Relaxed surfaces of LiInCdSe3 (P21)

Miller indices refer to the conventional cell with roughly a = 8.5 Å, b = 6.9 Å, c = 11.1 Å, beta = 101.0°. A slab's termination, or an adsorbate's site, needn't be the most stable one. Unless it was free, the lattice is the bulk crystal's, which may come from another functional.

A (101) slab (8 Cd, 8 In, 8 Li and 24 Se atoms), relaxed in r2SCAN+rVV10:
48
Lattice="6.8952 0 0 0 15.222 0 0 0 26.1986" pbc="T T F"
Se 0.873 13.58 6.978
Li 3.29 13.98 7.526
Se 4.239 1.086 7.704
Se 0.849 9.563 8.04
Cd 6.627 0.288 8.209
Li 3.308 9.78 8.474
In 0.133 11.933 8.785
Se 4.374 12.027 8.805
Se 0.788 5.555 9.002
Se 4.352 7.921 9.804
Cd 3.21 5.594 9.859
In 0.087 7.91 9.853
In 3.482 1.383 10.103
Se 0.888 1.405 10.288
Cd 0.036 3.836 10.852
Se 4.305 3.665 11.129
Se 0.917 12.627 11.178
In 3.514 12.637 11.174
Se 4.406 14.956 11.904
Li 0.074 14.911 11.964
Cd 3.499 8.583 12.241
Se 0.843 8.521 12.26
Li 0.078 10.89 12.747
Se 4.448 10.929 12.902
Se 1 4.293 13.296
Li 3.526 4.332 13.452
Se 4.29 6.701 13.938
Cd 0.051 6.639 13.957
Li 3.521 0.311 14.235
Se 0.958 0.266 14.294
In 0.066 2.585 15.025
Se 4.365 2.595 15.02
Se 0.857 11.557 15.069
Cd 3.484 11.386 15.347
Se 4.335 13.817 15.911
In 0.034 13.839 16.095
In 3.535 7.312 16.345
Cd 6.658 9.628 16.339
Se 0.905 7.301 16.394
Se 4.236 9.667 17.196
Se 0.927 3.195 17.393
In 3.581 3.289 17.414
Li 6.756 5.442 17.725
Cd 3.179 14.934 17.989
Se 4.297 5.659 18.159
Se 0.791 14.136 18.494
Li 6.738 1.242 18.673
Se 4.321 1.642 19.221

A (101) slab with Cd2In2Se6 beyond the crystal's formula (16 Cd, 16 In, 14 Li and 48 Se atoms), relaxed in r2SCAN+rVV10:
94
Lattice="13.7903 0 0 0 15.222 0 0 0 26.1986" pbc="T T F"
Se 0.894 13.577 7.054
Se 7.787 13.562 7.059
Li 3.357 13.873 7.541
Li 10.231 13.948 7.543
Se 4.226 1.02 7.708
Se 11.128 1.069 7.717
Se 7.781 9.554 8.098
Se 1.028 9.577 8.176
Cd 6.616 0.266 8.258
Cd 13.512 0.279 8.253
Li 10.215 9.775 8.512
Se 4.33 11.878 8.809
In 6.955 11.885 8.828
Se 11.297 12.01 8.826
In 0.168 11.898 8.857
Se 0.807 5.569 9.026
Se 7.649 5.564 9.004
Se 4.276 8.063 9.669
Cd 3.263 5.706 9.836
Se 11.256 7.917 9.817
Cd 10.068 5.612 9.854
In 0.097 7.915 9.891
In 6.874 7.907 9.863
In 3.464 1.383 10.101
In 10.364 1.393 10.115
Se 0.871 1.419 10.313
Se 7.77 1.418 10.307
Cd 0.038 3.87 10.859
Cd 6.9 3.857 10.858
Se 4.272 3.688 11.077
Se 11.194 3.681 11.11
In 3.53 12.606 11.138
Se 7.795 12.627 11.202
In 10.39 12.622 11.181
Se 0.927 12.653 11.233
Se 4.399 14.946 11.885
Se 11.286 14.949 11.901
Li 0.059 14.923 11.987
Li 6.96 14.916 11.982
Cd 3.507 8.59 12.136
Cd 10.357 8.566 12.242
Se 0.843 8.526 12.302
Se 7.708 8.495 12.27
Li 0.071 10.893 12.774
Li 6.969 10.874 12.778
Se 4.442 10.922 12.902
Se 11.326 10.914 12.906
Se 0.985 4.306 13.311
Se 7.888 4.304 13.281
Li 3.523 4.338 13.412
Li 10.412 4.341 13.435
Se 4.287 6.714 13.864
Cd 6.946 6.64 14.035
Cd 0.023 6.651 13.983
Se 11.16 6.711 13.961
Li 3.51 0.29 14.207
Li 10.405 0.312 14.226
Se 0.944 0.275 14.311
Se 7.846 0.275 14.305
Se 4.374 2.569 14.95
In 0.047 2.6 15.033
In 6.978 2.618 15.046
Se 11.243 2.595 15.012
Se 0.844 11.541 15.103
Se 7.728 11.538 15.109
Cd 3.481 11.353 15.336
Cd 10.354 11.366 15.346
Se 4.317 13.803 15.891
Se 11.22 13.804 15.892
In 0.023 13.83 16.096
In 6.911 13.839 16.091
In 3.551 7.313 16.281
Cd 6.707 9.526 16.347
Se 0.92 7.298 16.409
In 10.316 7.31 16.36
Cd 13.522 9.6 16.357
Se 7.716 7.165 16.504
Se 4.255 9.652 17.168
Se 11.099 9.658 17.198
In 3.62 3.325 17.327
Se 0.958 3.214 17.386
Se 7.773 3.343 17.379
In 10.398 3.335 17.384
Li 13.653 5.443 17.706
Cd 3.169 14.947 17.95
Cd 10.064 14.954 17.943
Se 4.506 5.644 17.981
Se 11.218 5.665 18.128
Se 0.787 14.157 18.494
Se 7.672 14.199 18.484
Li 6.808 1.348 18.647
Li 13.677 1.276 18.667
Se 4.347 1.653 19.137
Se 11.231 1.656 19.15

A (101) slab with Cd2In2Se6 beyond the crystal's formula (16 Cd, 16 In, 14 Li and 48 Se atoms, net moment 1.4 μB), relaxed in r2SCAN+rVV10:
94
Lattice="13.7903 0 0 0 15.222 0 0 0 26.1986" pbc="T T F"
Se 0.887 13.574 7.046
Se 7.778 13.557 7.043
Li 3.343 13.885 7.545
Li 10.218 13.947 7.544
Se 4.226 1.026 7.702
Se 11.122 1.066 7.708
Se 7.768 9.554 8.082
Cd 6.618 0.266 8.245
Cd 13.51 0.287 8.241
Se 1.077 9.595 8.237
Li 10.195 9.779 8.52
Se 4.314 11.889 8.809
In 6.943 11.886 8.813
Se 11.301 12.004 8.824
In 0.166 11.936 8.877
Se 0.811 5.571 9.032
Se 7.656 5.565 9.002
Se 4.273 8.057 9.668
Cd 3.272 5.698 9.842
Se 11.265 7.924 9.809
Cd 10.074 5.615 9.854
In 0.098 7.896 9.927
In 6.875 7.908 9.853
In 3.469 1.382 10.096
In 10.364 1.394 10.107
Se 0.875 1.416 10.305
Se 7.771 1.415 10.298
Cd 0.041 3.861 10.861
Cd 6.905 3.853 10.853
Se 4.278 3.683 11.08
Se 11.197 3.68 11.106
In 3.537 12.614 11.146
Se 7.793 12.625 11.188
In 10.386 12.624 11.179
Se 0.931 12.656 11.253
Se 4.403 14.953 11.888
Se 11.286 14.951 11.895
Li 0.059 14.932 11.989
Li 6.964 14.914 11.975
Cd 3.518 8.596 12.137
Cd 10.361 8.57 12.241
Se 0.852 8.527 12.322
Se 7.712 8.497 12.259
Li 0.069 10.894 12.785
Li 6.974 10.876 12.768
Se 4.448 10.926 12.905
Se 11.326 10.918 12.903
Se 0.983 4.304 13.315
Se 7.893 4.299 13.277
Li 3.519 4.336 13.41
Li 10.417 4.339 13.434
Se 4.296 6.708 13.855
Cd 0.023 6.645 13.996
Cd 6.96 6.638 14.021
Se 11.161 6.713 13.961
Li 3.507 0.283 14.21
Li 10.41 0.313 14.226
Se 0.942 0.274 14.318
Se 7.85 0.268 14.3
Se 4.376 2.565 14.937
In 0.042 2.598 15.037
In 6.982 2.609 15.036
Se 11.239 2.598 15.019
Se 0.845 11.538 15.114
Se 7.733 11.545 15.098
Cd 3.483 11.362 15.338
Cd 10.357 11.371 15.347
Se 4.319 13.806 15.903
Se 11.22 13.807 15.898
In 0.021 13.829 16.106
In 6.914 13.84 16.093
In 3.553 7.334 16.253
Cd 6.714 9.537 16.336
Se 0.93 7.291 16.425
In 10.311 7.309 16.36
Cd 13.525 9.596 16.364
Se 7.708 7.171 16.497
Se 4.261 9.653 17.168
Se 11.099 9.656 17.196
In 3.617 3.283 17.315
Se 0.961 3.221 17.389
Se 7.753 3.33 17.378
In 10.381 3.334 17.391
Li 13.631 5.437 17.701
Se 4.55 5.626 17.933
Cd 3.167 14.939 17.966
Cd 10.062 14.953 17.952
Se 11.202 5.666 18.132
Se 0.779 14.161 18.504
Se 7.671 14.191 18.488
Li 6.789 1.331 18.643
Li 13.66 1.279 18.665
Se 4.337 1.655 19.154
Se 11.217 1.662 19.16

A (101) slab with Cd4In4Se12 beyond the crystal's formula (16 Cd, 16 In, 12 Li and 48 Se atoms), relaxed in r2SCAN+rVV10:
92
Lattice="13.7903 0 0 0 15.222 0 0 0 26.1986" pbc="T T F"
Se 0.9 13.546 6.944
Se 7.899 13.529 6.884
Li 10.319 13.921 7.486
Se 11.09 1.094 7.721
Cd 13.459 0.165 8.112
Se 1.016 9.545 8.09
Se 7.613 9.579 8.109
Se 4.308 15.012 8.185
Cd 6.998 0.16 8.341
Li 10.107 9.781 8.481
In 0.184 11.868 8.686
Se 4.352 12.689 8.744
In 7.082 11.986 8.757
Se 11.275 11.98 8.822
Se 0.753 5.564 9.021
Se 7.656 5.621 9.109
Se 4.259 8.038 9.694
Cd 3.207 5.694 9.791
Se 11.219 7.944 9.787
In 0.079 7.964 9.818
Cd 10.099 5.624 9.916
In 6.834 7.947 9.977
In 10.424 1.408 10.134
Se 0.841 1.406 10.177
In 3.386 1.161 10.339
Se 7.81 1.518 10.326
Se 4.272 3.575 10.875
Cd 0.054 3.854 10.864
Cd 6.896 3.94 10.96
Se 0.851 12.64 11.149
Se 11.207 3.68 11.172
In 10.412 12.63 11.154
Se 7.8 12.683 11.166
In 3.408 12.685 11.28
Li 6.873 14.934 11.833
Li 0.064 14.932 11.906
Se 11.306 14.946 11.907
Cd 3.419 8.539 12.147
Cd 10.367 8.546 12.225
Se 4.356 14.91 12.203
Se 0.775 8.526 12.274
Se 7.711 8.576 12.347
Li 0.026 10.897 12.725
Se 4.475 10.887 12.788
Se 11.279 10.916 12.912
Li 7.028 10.989 12.871
Se 1.003 4.276 13.3
Li 3.551 4.263 13.304
Se 7.858 4.355 13.404
Li 10.401 4.295 13.499
Se 4.23 6.668 13.845
Se 11.159 6.671 13.931
Se 7.847 0.31 14.046
Cd 0.033 6.627 13.954
Cd 6.863 6.728 14.076
Li 10.413 0.294 14.199
Se 0.923 0.276 14.256
Li 3.438 0.284 14.477
In 6.854 2.531 14.935
In 0.07 2.595 15.046
Se 4.296 2.587 15.008
Se 0.88 11.532 15.025
Se 11.245 2.539 15.075
Cd 3.528 11.354 15.236
Se 7.707 11.659 15.326
Cd 10.329 11.295 15.352
Se 11.253 13.742 15.815
In 6.837 14.074 15.903
In 0.074 13.806 16.035
Se 4.3 13.762 16.092
In 3.517 7.218 16.304
In 10.304 7.318 16.299
Cd 13.576 9.588 16.292
Se 0.874 7.251 16.396
Cd 6.642 9.542 16.408
Se 7.721 7.212 16.522
Se 4.168 9.629 17.091
Se 11.153 9.625 17.183
Se 0.93 3.229 17.386
Se 7.793 2.548 17.472
In 10.528 3.246 17.481
In 3.623 3.352 17.475
Li 13.559 5.434 17.733
Cd 10.464 15.095 17.808
Se 7.772 0.226 18.042
Se 4.497 5.666 18.036
Se 11.068 5.65 18.142
Cd 3.081 15.044 18.121
Se 0.711 14.12 18.462
Li 13.743 1.296 18.712
Se 4.368 1.671 19.207
Se 11.334 1.685 19.34

A (101) slab with Se4 beyond the crystal's formula (16 Cd, 16 In, 16 Li and 52 Se atoms), relaxed in r2SCAN+rVV10:
100
Lattice="13.7903 0 0 0 15.222 0 0 0 28.2717" pbc="T T F"
Se 8.311 2.299 7.106
Se 0.895 13.591 7.978
Se 7.634 13.625 7.958
Se 10.137 2.97 8.282
Li 10.019 13.874 8.434
Li 3.395 13.988 8.518
Se 4.245 1.124 8.721
Cd 6.883 0.8 8.809
Se 11.26 0.876 8.999
Se 0.805 9.579 9.067
Se 7.741 9.621 9.099
Cd 0.135 0.366 9.317
Li 3.272 9.761 9.505
Li 10.2 9.791 9.535
In 0.116 11.954 9.811
Se 4.331 12.004 9.838
In 6.987 12.018 9.798
Se 11.254 12.089 9.828
Se 0.801 5.552 10.035
Se 7.624 5.559 9.985
Cd 10.074 5.459 10.731
Se 11.212 7.832 10.795
Se 4.346 7.912 10.821
Cd 3.237 5.572 10.878
In 0.048 7.901 10.872
In 6.984 7.923 10.865
In 3.618 1.396 11.135
Se 7.752 1.381 11.303
In 10.31 1.376 11.397
Se 0.994 1.504 11.423
Cd 6.983 3.838 11.875
Cd 0.067 3.928 11.96
Se 4.35 3.685 12.199
Se 11.227 3.686 12.194
In 3.5 12.632 12.196
Se 7.802 12.625 12.213
In 10.387 12.609 12.225
Se 0.898 12.658 12.2
Li 0.083 14.942 12.969
Se 4.409 14.934 12.958
Li 6.951 14.889 12.967
Se 11.32 14.889 13.056
Cd 10.374 8.515 13.237
Se 0.84 8.523 13.266
Cd 3.498 8.548 13.258
Se 7.723 8.505 13.287
Li 0.077 10.882 13.755
Li 6.972 10.877 13.767
Se 4.44 10.905 13.908
Se 11.347 10.867 13.898
Se 7.891 4.303 14.341
Se 0.998 4.372 14.408
Li 3.53 4.333 14.514
Li 10.413 4.353 14.516
Cd 6.933 6.646 15.005
Se 4.272 6.71 15.011
Se 11.186 6.706 14.993
Cd 0.043 6.738 15.06
Se 0.985 0.34 15.258
Li 3.539 0.314 15.259
Se 7.851 0.284 15.283
Li 10.391 0.306 15.358
In 0.036 2.619 16.074
Se 4.352 2.577 16.084
In 6.957 2.586 16.061
Se 11.244 2.587 16.057
Se 0.884 11.537 16.085
Se 7.799 11.533 16.074
Cd 3.513 11.316 16.36
Cd 10.432 11.356 16.359
Se 4.442 13.749 16.826
In 13.76 13.84 16.899
Se 11.203 13.803 16.986
In 7.069 13.832 17.119
In 3.501 7.332 17.414
Se 7.788 7.294 17.443
In 10.425 7.29 17.408
Cd 6.696 9.642 17.395
Se 0.874 7.413 17.499
Cd 13.511 9.783 17.566
Se 4.265 9.675 18.26
Se 11.054 9.659 18.28
Se 7.778 3.21 18.426
Se 0.912 3.142 18.464
In 10.431 3.196 18.476
In 3.568 3.276 18.471
Li 13.65 5.442 18.745
Li 6.72 5.454 18.771
Cd 3.596 14.872 18.942
Se 11.188 5.592 19.173
Se 4.254 5.65 19.218
Se 0.929 14.33 19.293
Se 7.684 14.099 19.538
Cd 10.324 14.404 19.47
Li 6.836 1.235 19.752
Li 13.475 1.338 19.847
Se 13.591 12.24 20.02
Se 4.337 1.636 20.305
Se 11.086 1.581 20.306
Se 11.757 12.915 21.182

A (101) slab with Cd4Li4Se10 beyond the crystal's formula (20 Cd, 16 In, 20 Li and 58 Se atoms), relaxed in r2SCAN+rVV10:
114
Lattice="13.7903 0 0 0 15.222 0 0 0 33.1555" pbc="T T F"
Se 13.299 4.433 9.033
Se 0.552 2.317 9.366
Se 7.385 2.644 9.361
Cd 9.75 2.773 10.126
Se 11.249 4.935 10.135
Se 3.862 5.216 10.156
Cd 2.977 2.845 10.309
Li 1.384 5.742 10.308
Se 0.715 13.61 10.401
Se 7.644 13.565 10.369
Li 6.353 4.611 10.483
Li 3.127 13.766 10.947
Li 10.035 13.766 10.955
Cd 6.947 0.751 11.084
Se 4.182 0.789 11.312
Se 11.051 0.823 11.333
Cd 13.705 0.622 11.447
Se 7.722 9.63 11.48
Se 0.85 9.613 11.555
Li 3.32 9.734 12.018
Li 10.165 9.756 11.977
In 0.063 11.998 12.273
Se 4.314 12.002 12.301
In 6.971 12.007 12.255
Se 11.209 11.995 12.339
Se 7.829 5.574 12.45
Cd 10.543 5.486 12.74
Se 0.759 5.64 12.733
Cd 3.456 5.503 12.755
Se 4.39 7.899 13.321
In 7.007 7.937 13.268
Se 11.233 7.944 13.332
In 0.052 8.038 13.425
Se 7.683 1.361 13.63
In 3.481 1.381 13.733
In 10.259 1.361 13.744
Se 0.872 1.42 13.756
Cd 6.991 3.817 14.273
Cd 13.763 3.788 14.449
Se 4.323 3.72 14.476
Se 11.124 3.69 14.543
Se 0.858 12.634 14.677
In 3.453 12.604 14.66
Se 7.746 12.609 14.68
In 10.335 12.603 14.704
Li 6.897 14.909 15.339
Li 0.011 14.922 15.401
Se 4.346 14.908 15.474
Se 11.241 14.921 15.464
Cd 3.518 8.514 15.731
Se 7.715 8.541 15.689
Cd 10.35 8.529 15.766
Se 0.863 8.619 15.806
Li 0.017 10.93 16.32
Li 6.963 10.877 16.317
Se 4.428 10.908 16.362
Se 11.292 10.904 16.418
Se 7.854 4.307 16.732
Se 0.971 4.342 16.824
Li 3.501 4.288 16.812
Li 10.371 4.362 16.889
Se 4.291 6.609 17.381
Cd 0.027 6.729 17.442
Cd 6.946 6.688 17.398
Se 11.18 6.689 17.461
Se 0.891 0.32 17.736
Se 7.801 0.312 17.661
Li 3.447 0.312 17.791
Li 10.356 0.317 17.804
In -0.001 2.637 18.52
Se 4.297 2.599 18.493
In 6.893 2.617 18.452
Se 11.201 2.617 18.488
Cd 3.419 11.446 18.73
Se 7.768 11.494 18.663
Se 0.779 11.555 18.659
Cd 10.436 11.411 18.881
Se 4.322 13.812 19.421
In 6.932 13.839 19.401
Se 11.127 13.868 19.528
In 13.704 13.88 19.458
In 3.5 7.192 19.764
Se 7.834 7.33 19.798
Se 0.891 7.287 19.885
In 10.449 7.291 19.879
Se 4.208 9.593 20.443
Cd 6.905 9.721 20.397
Cd 0.197 9.747 20.451
Se 11.27 9.653 20.704
Se 7.752 3.229 20.814
Se 0.876 3.236 20.881
In 3.525 3.236 20.907
In 10.403 3.219 20.903
Li 6.775 5.501 21.121
Li 13.602 5.471 21.222
Se 4.313 5.619 21.629
Se 11.15 5.599 21.674
Cd 3.37 14.614 21.731
Se 7.632 14.433 21.824
Se 0.713 14.42 21.865
Cd 10.389 14.473 22.074
Li 6.588 1.462 22.185
Li 13.472 1.469 22.248
Li 9.807 10.614 22.673
Se 4.186 1.621 22.773
Se 11.07 1.663 22.794
Cd 6.432 12.38 22.84
Li 4.839 9.488 22.864
Se 7.318 10.009 22.994
Se 0.907 10.294 23.058
Cd 13.207 12.462 23.062
Se 10.832 12.582 23.799
Se 4.016 12.91 23.803
Se 2.964 10.799 24.142
